Relaxed structures: P6/mmm LaZn5(0001) on Fd-3m TiW(111) [bcc (111)]

3 cells of LaZn5(0001) on 4 of TiW(111), with [01-10] along [10-1]; the film is strained by −4.3% and −4.3% in the plane and +3.7% along its normal. The learned potential PET-MAD placed the film on the substrate, for up to three pairs of terminations. DFT then relaxed up to 6 Å on each side of the interface, with the rest of the substrate held and the rest of the film rigid, and the same atoms of each slab alone.

The interface (9 La, 32 Ti, 32 W and 45 Zn atoms), relaxed in r2SCAN+rVV10:
118
Lattice="8.9677 0 0 -4.4839 7.7663 0 0 0 40.32" pbc="T T F"
Ti -2.238 3.881 7.069
Ti 2.245 3.881 7.069
Ti -4.48 7.764 7.069
Ti 0.004 7.764 7.069
W 2.247 1.287 8.066
W 6.731 1.287 8.066
W 0.005 5.17 8.066
W 4.489 5.17 8.066
W 0.003 2.584 8.761
W 4.487 2.584 8.761
W -2.239 6.467 8.761
W 2.245 6.467 8.761
Ti 0 0 9.736
Ti 4.484 0 9.736
Ti -2.242 3.883 9.736
Ti 2.242 3.883 9.736
Ti 2.242 1.294 10.679
Ti 6.726 1.294 10.679
Ti 0 5.177 10.679
Ti 4.484 5.177 10.679
W -0.001 2.588 11.573
W 4.483 2.588 11.573
W -2.243 6.471 11.573
W 2.241 6.471 11.573
W 0 0 12.481
W 4.484 0 12.481
W -2.242 3.883 12.481
W 2.242 3.883 12.481
Ti 2.242 1.294 13.397
Ti 6.726 1.294 13.397
Ti 0 5.178 13.397
Ti 4.484 5.178 13.397
Ti 0 2.589 14.312
Ti 4.484 2.589 14.312
Ti -2.242 6.472 14.312
Ti 2.242 6.472 14.312
W 0 0 15.227
W 4.484 0 15.227
W -2.242 3.883 15.227
W 2.242 3.883 15.227
W 2.25 1.288 16.145
W 6.731 1.294 16.135
W -0.005 5.183 16.137
W 4.497 5.178 16.146
Ti -0.003 2.584 17.055
Ti 4.505 2.582 17.064
Ti -2.24 6.475 17.065
Ti 2.249 6.485 17.055
Ti 2.244 3.889 17.882
Ti 0 0.008 17.961
Ti 4.473 -0.001 17.985
Ti -2.241 3.903 17.986
W -0.004 5.189 18.847
W 2.229 1.278 18.899
W 6.74 1.295 18.888
W 4.501 5.209 18.902
W 4.564 2.55 19.699
W -0.015 2.596 19.764
W -2.212 6.465 19.781
W 2.237 6.501 19.765
Ti 2.327 3.852 20.405
Ti -4.448 7.759 20.701
Ti -2.258 3.97 20.885
Ti -0.071 7.761 20.887
Zn 0.097 5.145 21.467
Zn 6.787 1.284 21.583
Zn 2.135 1.395 21.717
Zn 4.361 5.245 21.735
Zn 4.529 2.571 22.23
Zn -0.045 2.701 22.405
Zn 2.147 6.515 22.406
Zn -2.377 6.573 22.389
Zn 2.219 3.939 22.91
Zn 5.516 0.435 23.925
Zn 6.893 2.847 23.892
Zn 2.828 0.29 24.265
Zn 5.693 5.265 24.307
La 8.683 0.215 24.543
La -0.238 5.354 24.634
Zn 1.189 2.705 24.715
Zn 2.77 5.461 24.712
La 4.159 2.838 25.119
Zn 6.491 1.485 26.641
Zn 4.234 0.161 26.685
Zn 6.512 4.099 26.697
Zn -2.463 6.653 26.697
Zn 1.909 1.418 26.769
Zn -0.303 2.765 26.77
Zn 1.877 4.147 26.84
Zn 4.253 5.492 26.77
Zn 1.978 6.726 26.767
Zn 2.718 0.21 28.934
Zn 5.708 0.208 28.932
La 8.698 0.21 28.931
Zn 1.224 2.797 28.932
La 4.214 2.799 28.931
Zn 7.202 2.799 28.934
La -0.27 5.387 28.931
Zn 2.718 5.388 28.934
Zn 5.708 5.385 28.932
Zn 4.212 0.207 31.101
Zn 1.969 1.507 31.101
Zn 6.45 1.508 31.099
Zn -0.272 2.796 31.101
Zn 1.966 4.097 31.099
Zn 6.453 4.095 31.101
Zn 4.212 5.385 31.101
Zn -2.518 6.685 31.099
Zn 1.969 6.684 31.101
Zn 2.724 0.212 33.259
Zn 5.709 0.213 33.263
La 8.7 0.212 33.289
Zn 1.225 2.801 33.263
La 4.216 2.801 33.289
Zn 7.208 2.8 33.259
La -0.268 5.389 33.289
Zn 2.724 5.389 33.259
Zn 5.709 5.39 33.263

The strained slab of P6/mmm LaZn5(0001) alone (9 La and 45 Zn atoms), relaxed in r2SCAN+rVV10:
54
Lattice="8.9677 0 0 -4.4839 7.7663 0 0 0 24" pbc="T T F"
Zn 4.249 0.209 6.5
Zn 2.007 1.503 6.5
Zn 6.49 1.504 6.482
Zn -0.235 2.798 6.5
Zn 2.006 4.092 6.482
Zn 6.491 4.092 6.5
Zn 4.249 5.386 6.5
Zn -2.477 6.681 6.482
Zn 2.007 6.68 6.501
La 8.734 0.207 8.746
La 4.25 2.798 8.749
La -0.233 5.386 8.747
Zn 2.756 0.21 8.772
Zn 5.744 0.209 8.771
Zn 1.26 2.795 8.771
Zn 7.24 2.798 8.772
Zn 2.756 5.387 8.772
Zn 5.746 5.384 8.771
Zn 4.25 0.207 10.939
Zn 2.01 1.503 10.939
Zn 6.492 1.503 10.948
Zn -0.233 2.797 10.939
Zn 2.009 4.091 10.948
Zn 6.493 4.091 10.939
Zn 4.251 5.386 10.939
Zn -2.477 6.681 10.948
Zn 2.009 6.68 10.939
Zn 2.756 0.208 13.11
Zn 5.745 0.206 13.109
La 8.736 0.208 13.108
Zn 1.262 2.795 13.109
La 4.252 2.797 13.108
Zn 7.24 2.797 13.11
La -0.232 5.386 13.108
Zn 2.756 5.386 13.11
Zn 5.746 5.383 13.109
Zn 4.25 0.206 15.277
Zn 2.007 1.505 15.277
Zn 6.488 1.506 15.276
Zn -0.234 2.794 15.277
Zn 2.004 4.095 15.276
Zn 6.491 4.093 15.277
Zn 4.25 5.383 15.277
Zn -2.48 6.684 15.276
Zn 2.007 6.682 15.277
Zn 2.762 0.21 17.436
Zn 5.747 0.211 17.44
Zn 1.263 2.8 17.44
Zn 7.246 2.799 17.436
Zn 2.762 5.387 17.436
Zn 5.747 5.388 17.44
La 8.737 0.21 17.465
La 4.254 2.799 17.465
La -0.23 5.388 17.465

The interface (9 La, 32 Ti, 32 W and 45 Zn atoms), relaxed in r2SCAN+rVV10:
118
Lattice="8.9677 0 0 -4.4839 7.7663 0 0 0 40.32" pbc="T T F"
Ti -0.005 2.585 6.98
Ti 4.479 2.585 6.98
Ti -2.247 6.468 6.98
Ti 2.237 6.468 6.98
Ti -2.241 3.88 7.845
Ti 2.243 3.88 7.845
Ti -4.483 7.763 7.845
Ti 0.001 7.763 7.845
W 2.246 1.294 8.598
W 6.73 1.294 8.598
W 0.004 5.177 8.598
W 4.488 5.177 8.598
W -0.001 2.588 9.556
W 4.483 2.588 9.556
W -2.243 6.471 9.556
W 2.241 6.471 9.556
Ti 4.482 -0.001 10.498
Ti 8.966 -0.001 10.498
Ti 2.24 3.882 10.498
Ti 6.724 3.882 10.498
Ti 2.242 1.294 11.407
Ti 6.726 1.294 11.407
Ti 0 5.178 11.407
Ti 4.484 5.178 11.407
W 0 2.589 12.306
W 4.484 2.589 12.306
W -2.242 6.472 12.306
W 2.242 6.472 12.306
W 0 0 13.221
W 4.484 0 13.221
W -2.242 3.883 13.221
W 2.242 3.883 13.221
Ti 2.242 1.294 14.136
Ti 6.726 1.294 14.136
Ti 0 5.178 14.136
Ti 4.484 5.178 14.136
Ti 0 2.589 15.051
Ti 4.484 2.589 15.051
Ti -2.242 6.472 15.051
Ti 2.242 6.472 15.051
W 4.484 0.001 15.987
W 2.237 3.902 15.984
W 6.716 3.89 15.983
W 4.466 7.762 15.984
W 2.239 1.298 16.867
W 6.718 1.282 16.891
W 0.008 5.193 16.891
W 4.473 5.185 16.894
Ti -0.027 2.607 17.737
Ti 4.482 2.609 17.776
Ti -2.258 6.466 17.776
Ti 2.232 6.48 17.83
Ti 8.931 0 18.743
Ti 2.225 3.918 18.743
Ti 6.707 3.896 18.739
Ti 4.465 0.013 18.766
W 2.221 1.308 19.503
W 6.712 1.274 19.657
W 0.013 5.203 19.657
W 4.458 5.195 19.689
W -0.002 2.592 20.258
W 4.473 2.584 20.312
W -2.242 6.487 20.313
W 2.243 6.473 20.488
Zn 6.675 3.914 21.396
Zn 8.954 0.022 21.453
Zn 2.218 3.887 21.452
Zn 0.063 7.732 21.536
Zn 2.342 1.239 22.024
Zn 6.794 1.374 22.364
Zn -0.033 5.081 22.364
Zn 4.337 5.264 22.397
Zn 0.194 2.479 22.826
Zn 4.516 2.474 22.95
Zn -2.124 6.505 22.95
La 1.762 6.752 24.455
Zn 3.555 4.119 24.621
Zn 4.938 6.514 24.621
Zn 8.234 1.208 24.682
Zn 0.832 3.918 24.681
La 6.702 3.899 24.72
La 2.422 1.193 24.969
Zn 8.904 0.013 26.834
Zn 6.646 1.329 26.797
Zn 4.493 2.636 26.819
Zn 2.201 3.935 26.835
Zn -0.068 5.232 26.797
Zn -2.276 6.444 26.819
Zn 4.479 0.005 26.944
Zn -0.046 2.617 26.851
Zn 4.438 5.206 26.854
La 2.191 1.327 29.038
Zn 5.179 1.327 29.04
Zn 8.169 1.325 29.039
Zn 0.695 3.916 29.04
Zn 3.685 3.913 29.039
La 6.675 3.915 29.038
Zn -0.799 6.502 29.039
La 2.191 6.504 29.038
Zn 5.179 6.504 29.04
Zn 4.427 0.036 31.206
Zn 8.914 0.035 31.207
Zn 6.673 1.324 31.207
Zn -0.057 2.625 31.206
Zn 4.43 2.623 31.207
Zn 2.189 3.913 31.207
Zn -0.054 5.212 31.207
Zn 4.427 5.213 31.206
Zn -2.295 6.502 31.207
La 2.193 1.329 33.395
Zn 5.185 1.328 33.366
Zn 8.17 1.329 33.37
Zn 0.701 3.917 33.366
Zn 3.686 3.918 33.37
La 6.677 3.917 33.395
Zn -0.797 6.507 33.37
La 2.193 6.506 33.395
Zn 5.185 6.506 33.366

The interface (9 La, 32 Ti, 32 W and 45 Zn atoms), relaxed in r2SCAN+rVV10:
118
Lattice="8.9677 0 0 -4.4839 7.7663 0 0 0 40.32" pbc="T T F"
W 2.242 3.878 7.17
W 6.726 3.878 7.17
W 0 7.761 7.17
W 4.484 7.761 7.17
W 2.245 1.29 7.88
W 6.729 1.29 7.88
W 0.003 5.173 7.88
W 4.487 5.173 7.88
Ti 0.002 2.585 8.567
Ti 4.486 2.585 8.567
Ti -2.24 6.468 8.567
Ti 2.244 6.468 8.567
Ti -2.242 3.882 9.642
Ti 2.242 3.882 9.642
Ti -4.484 7.765 9.642
Ti 0 7.765 9.642
W 2.241 1.292 10.536
W 6.725 1.292 10.536
W -0.001 5.175 10.536
W 4.483 5.175 10.536
W -0.001 2.588 11.442
W 4.483 2.588 11.442
W -2.243 6.471 11.442
W 2.241 6.471 11.442
Ti 0 0 12.348
Ti 4.484 0 12.348
Ti -2.242 3.883 12.348
Ti 2.242 3.883 12.348
Ti 2.242 1.294 13.263
Ti 6.726 1.294 13.263
Ti 0 5.178 13.263
Ti 4.484 5.178 13.263
W 0 2.589 14.178
W 4.484 2.589 14.178
W -2.242 6.472 14.178
W 2.242 6.472 14.178
W 0 0 15.094
W 4.484 0 15.094
W -2.242 3.883 15.094
W 2.242 3.883 15.094
Ti 2.247 1.292 16.028
Ti 6.715 1.35 15.975
Ti -0.053 5.159 15.975
Ti 4.523 5.155 15.975
Ti 2.179 6.509 16.902
Ti 0.031 2.571 16.985
Ti 4.443 2.556 16.985
Ti -2.234 6.525 16.985
W 2.228 3.938 17.741
W 4.429 7.752 17.741
W -2.208 3.864 17.796
W 0.034 7.747 17.87
W 4.401 5.226 18.643
W 6.776 1.236 18.668
W 2.32 1.25 18.717
W 0.076 5.164 18.668
Ti 5.031 2.877 19.809
Ti -2.217 5.857 19.809
Ti 2.165 6.517 19.773
Ti -0.459 2.855 20.043
Ti 0.34 0.086 20.22
Ti 2.34 3.547 20.22
Ti 4.059 0.247 20.6
Ti 4.303 5.283 21.226
Zn 6.604 1.299 21.464
Zn -0.064 5.283 21.464
Zn 1.885 1.502 22.032
Zn 6.593 3.962 22.042
Zn 4.202 2.662 22.301
Zn -2.444 6.681 22.301
Zn 1.936 6.65 22.422
Zn 8.623 0.102 22.628
Zn 1.982 4.134 22.628
La 4.221 0.153 24.443
La -0.245 2.732 24.388
Zn 5.761 2.728 24.359
Zn -1.722 5.299 24.358
Zn 1.296 0.161 24.524
Zn 2.752 2.683 24.524
Zn 7.154 0.17 24.595
La 4.249 5.315 24.609
Zn 1.19 5.371 24.595
Zn 6.464 1.47 26.646
Zn 6.476 4.029 26.647
Zn -0.281 5.32 26.647
Zn 8.719 0.161 26.686
Zn 1.993 1.44 26.673
Zn 4.24 2.73 26.672
Zn 1.98 4.021 26.686
Zn -2.485 6.616 26.672
Zn 1.987 6.621 26.715
Zn 1.238 0.148 28.841
La 4.228 0.15 28.84
Zn 7.216 0.15 28.843
La -0.256 2.739 28.84
Zn 2.732 2.739 28.843
Zn 5.722 2.737 28.841
Zn -1.751 5.328 28.843
Zn 1.238 5.326 28.841
La 4.228 5.327 28.84
Zn 8.71 0.148 31.009
Zn 1.98 1.448 31.008
Zn 6.467 1.447 31.009
Zn 4.226 2.736 31.009
Zn 1.983 4.036 31.009
Zn 6.464 4.037 31.008
Zn -0.257 5.325 31.009
Zn -2.501 6.624 31.009
Zn 1.98 6.626 31.008
Zn 1.24 0.153 33.172
La 4.23 0.152 33.198
Zn 7.222 0.152 33.168
La -0.254 2.741 33.198
Zn 2.738 2.741 33.168
Zn 5.723 2.742 33.172
Zn -1.745 5.329 33.168
Zn 1.24 5.33 33.172
La 4.23 5.33 33.198
